Relaxed structures: P4/nmm PrOCl(001) on I-42m Cu2CdSiTe4(001)

5 cells of PrOCl(001) on 2 of Cu2CdSiTe4(001), with [2-10] along [110]; the film is strained by −4.9% and −4.9% in the plane and +5.9% along its normal. The learned potential PET-MAD placed the film on the substrate, for up to three pairs of terminations. DFT then relaxed up to 6 Å on each side of the interface, with the rest of the substrate held and the rest of the film rigid, and the same atoms of each slab alone.

The interface (8 Cd, 30 Cl, 16 Cu, 30 O, 30 Pr, 8 Si and 32 Te atoms), relaxed in r2SCAN+rVV10:
154
Lattice="6.1193 6.1193 0 -6.1193 6.1193 0 0 0 57.6" pbc="T T F"
Te -1.181 1.543 6.686
Te 1.202 4.6 6.683
Cu -3.065 6.151 6.679
Cu 3.054 6.152 6.679
Te -1.181 7.663 6.686
Te 1.202 10.719 6.683
Cd 3.054 3.055 8.223
Cd 3.054 9.174 8.223
Si -0.002 0.001 8.318
Si -0.002 6.121 8.318
Te -1.428 4.713 9.887
Te 4.691 4.713 9.887
Te -4.696 7.525 9.892
Te 1.423 7.525 9.892
Cu 0 3.06 11.24
Cu -3.06 6.119 11.24
Cu 3.06 6.119 11.24
Cu 0 9.179 11.24
Te -1.655 1.655 12.596
Te -4.465 4.465 12.596
Te 1.655 4.465 12.596
Te -1.655 7.774 12.596
Cd 0 0 14.187
Si -3.06 3.06 14.187
Si 3.06 3.06 14.187
Cd 0 6.119 14.187
Te 1.655 1.655 15.778
Te -1.655 4.465 15.778
Te 4.465 4.465 15.778
Te 1.655 7.774 15.778
Cu 0 3.06 17.134
Cu -3.06 6.119 17.134
Cu 3.06 6.119 17.134
Cu 0 9.179 17.134
Te -1.405 1.405 18.49
Te -4.714 4.714 18.49
Te 1.405 4.714 18.49
Te -1.405 7.524 18.49
Si 0 0 20.081
Cd -3.06 3.06 20.081
Cd 3.06 3.06 20.081
Si 0 6.119 20.081
Te 1.405 1.405 21.672
Te -1.405 4.714 21.672
Te 4.714 4.714 21.672
Te 1.405 7.524 21.672
Cu 0 3.06 23.028
Cu -3.06 6.119 23.028
Cu 3.06 6.119 23.028
Cu 0 9.179 23.028
Te -1.625 1.635 24.361
Te 1.64 4.458 24.388
Te -1.631 7.773 24.389
Te 1.623 10.6 24.36
Si -3.05 3.07 25.901
Cd 0.036 6.144 26.036
Cd 6.089 6.089 26.046
Si -3.071 9.159 25.978
Te -1.83 4.581 27.537
Te 4.236 4.59 27.631
Te -4.281 7.589 27.598
Te 1.876 7.7 27.583
Cu -0.041 2.974 27.767
Cu 0.043 9.262 27.83
Cl -0.83 1.618 30.853
Cl 1.592 6.473 30.921
Cl -3.257 8.974 30.945
Cl 0.427 10.19 30.867
Cl -2.042 5.334 30.96
Pr 0.402 4.069 32.367
Pr 4.07 5.288 32.354
Pr -4.491 6.523 32.361
Pr -0.825 7.739 32.373
Pr 2.849 8.963 32.352
O 1.01 2.232 33.65
O -1.439 3.452 33.642
O -3.883 4.68 33.639
O 3.46 7.127 33.633
O 1.018 8.354 33.642
O -1.431 9.58 33.649
O -0.211 12.024 33.635
O 2.239 4.681 33.652
O -0.211 5.903 33.66
O -2.66 7.13 33.66
Pr -0.826 1.617 34.927
Pr -2.049 5.289 34.933
Pr 1.628 6.518 34.932
Pr -3.27 8.966 34.936
Pr 0.403 10.19 34.928
Cl 0.401 4.068 36.325
Cl 4.072 5.292 36.325
Cl -4.495 6.515 36.325
Cl -0.823 7.739 36.325
Cl 2.849 8.963 36.325
Cl -0.822 1.62 38.158
Cl -2.045 5.292 38.158
Cl 1.626 6.515 38.158
Cl -3.269 8.963 38.158
Cl 0.402 10.187 38.158
Pr 0.402 4.066 39.553
Pr 4.074 5.29 39.553
Pr -4.493 6.514 39.553
Pr -0.822 7.738 39.553
Pr 2.85 8.962 39.553
O 1.014 2.231 40.842
O -1.434 3.455 40.843
O -3.881 4.678 40.842
O 2.238 4.679 40.843
O -0.21 5.902 40.842
O -2.658 7.126 40.843
O 3.462 7.126 40.842
O 1.014 8.35 40.843
O -1.433 9.574 40.842
O -0.21 12.022 40.843
Pr -0.822 1.618 42.13
Pr -2.046 5.29 42.13
Pr 1.626 6.514 42.13
Pr -3.27 8.961 42.13
Pr 0.402 10.185 42.13
Cl 0.401 4.068 43.528
Cl 4.072 5.292 43.528
Cl -4.495 6.515 43.528
Cl -0.823 7.739 43.528
Cl 2.849 8.963 43.528
Cl -0.822 1.62 45.36
Cl -2.045 5.292 45.36
Cl 1.626 6.515 45.36
Cl -3.269 8.963 45.36
Cl 0.402 10.187 45.36
Pr 0.403 4.067 46.796
Pr 4.075 5.291 46.796
Pr -4.492 6.515 46.796
Pr -0.821 7.739 46.796
Pr 2.851 8.963 46.796
O 1.017 2.236 48.103
O -1.431 3.458 48.103
O -3.879 4.684 48.103
O 2.241 4.682 48.103
O -0.207 5.907 48.103
O -2.655 7.13 48.103
O 3.464 7.131 48.103
O 1.017 8.354 48.103
O -1.431 9.579 48.103
O -0.207 12.025 48.103
Pr -0.819 1.62 49.413
Pr -2.043 5.291 49.413
Pr 1.629 6.515 49.413
Pr -3.267 8.963 49.413
Pr 0.405 10.187 49.413
Cl 0.406 4.069 50.912
Cl 4.077 5.293 50.912
Cl -4.49 6.516 50.912
Cl -0.818 7.74 50.912
Cl 2.853 8.964 50.912

The strained slab of P4/nmm PrOCl(001) alone (30 Cl, 30 O and 30 Pr atoms), relaxed in r2SCAN+rVV10:
90
Lattice="6.1193 6.1193 0 -6.1193 6.1193 0 0 0 33.6" pbc="T T F"
Cl -0.827 1.611 6.835
Cl -2.051 5.283 6.835
Cl 1.621 6.507 6.835
Cl -3.275 8.954 6.835
Cl 0.397 10.178 6.835
Pr 0.396 4.059 8.31
Pr 4.068 5.283 8.31
Pr -4.499 6.507 8.31
Pr -0.827 7.73 8.31
Pr 2.844 8.954 8.31
O 1.009 2.223 9.595
O -1.439 3.447 9.595
O -3.887 4.671 9.595
O 2.232 4.671 9.595
O -0.215 5.895 9.595
O -2.663 7.118 9.595
O 3.456 7.118 9.595
O 1.008 8.342 9.595
O -1.439 9.566 9.595
O -0.215 12.014 9.595
Pr -0.827 1.611 10.882
Pr -2.051 5.283 10.882
Pr 1.62 6.507 10.882
Pr -3.275 8.954 10.882
Pr 0.397 10.178 10.882
Cl 0.397 4.059 12.283
Cl 4.068 5.283 12.283
Cl -4.499 6.506 12.283
Cl -0.827 7.73 12.283
Cl 2.844 8.954 12.283
Cl -0.826 1.611 14.116
Cl -2.05 5.283 14.116
Cl 1.622 6.506 14.116
Cl -3.274 8.954 14.116
Cl 0.398 10.178 14.116
Pr 0.398 4.057 15.51
Pr 4.069 5.281 15.51
Pr -4.497 6.505 15.51
Pr -0.826 7.729 15.51
Pr 2.846 8.953 15.51
O 1.01 2.222 16.8
O -1.438 3.446 16.8
O -3.885 4.669 16.8
O 2.234 4.67 16.8
O -0.214 5.893 16.8
O -2.662 7.117 16.8
O 3.458 7.117 16.8
O 1.01 8.341 16.8
O -1.438 9.565 16.8
O -0.214 12.013 16.8
Pr -0.826 1.609 18.088
Pr -2.05 5.281 18.088
Pr 1.622 6.505 18.088
Pr -3.274 8.952 18.088
Pr 0.398 10.176 18.088
Cl 0.397 4.059 19.485
Cl 4.068 5.283 19.485
Cl -4.499 6.506 19.485
Cl -0.827 7.73 19.485
Cl 2.844 8.954 19.485
Cl -0.826 1.611 21.318
Cl -2.05 5.283 21.318
Cl 1.622 6.506 21.318
Cl -3.274 8.954 21.318
Cl 0.398 10.178 21.318
Pr 0.399 4.058 22.754
Pr 4.07 5.282 22.754
Pr -4.497 6.506 22.754
Pr -0.825 7.73 22.754
Pr 2.847 8.954 22.754
O 1.012 2.227 24.061
O -1.435 3.449 24.061
O -3.883 4.675 24.061
O 2.236 4.673 24.061
O -0.212 5.898 24.061
O -2.659 7.121 24.061
O 3.46 7.122 24.061
O 1.013 8.345 24.061
O -1.435 9.57 24.061
O -0.211 12.016 24.061
Pr -0.823 1.611 25.37
Pr -2.047 5.282 25.37
Pr 1.625 6.506 25.37
Pr -3.271 8.954 25.37
Pr 0.401 10.178 25.37
Cl 0.401 4.06 26.87
Cl 4.073 5.284 26.87
Cl -4.494 6.507 26.87
Cl -0.822 7.731 26.87
Cl 2.849 8.955 26.87
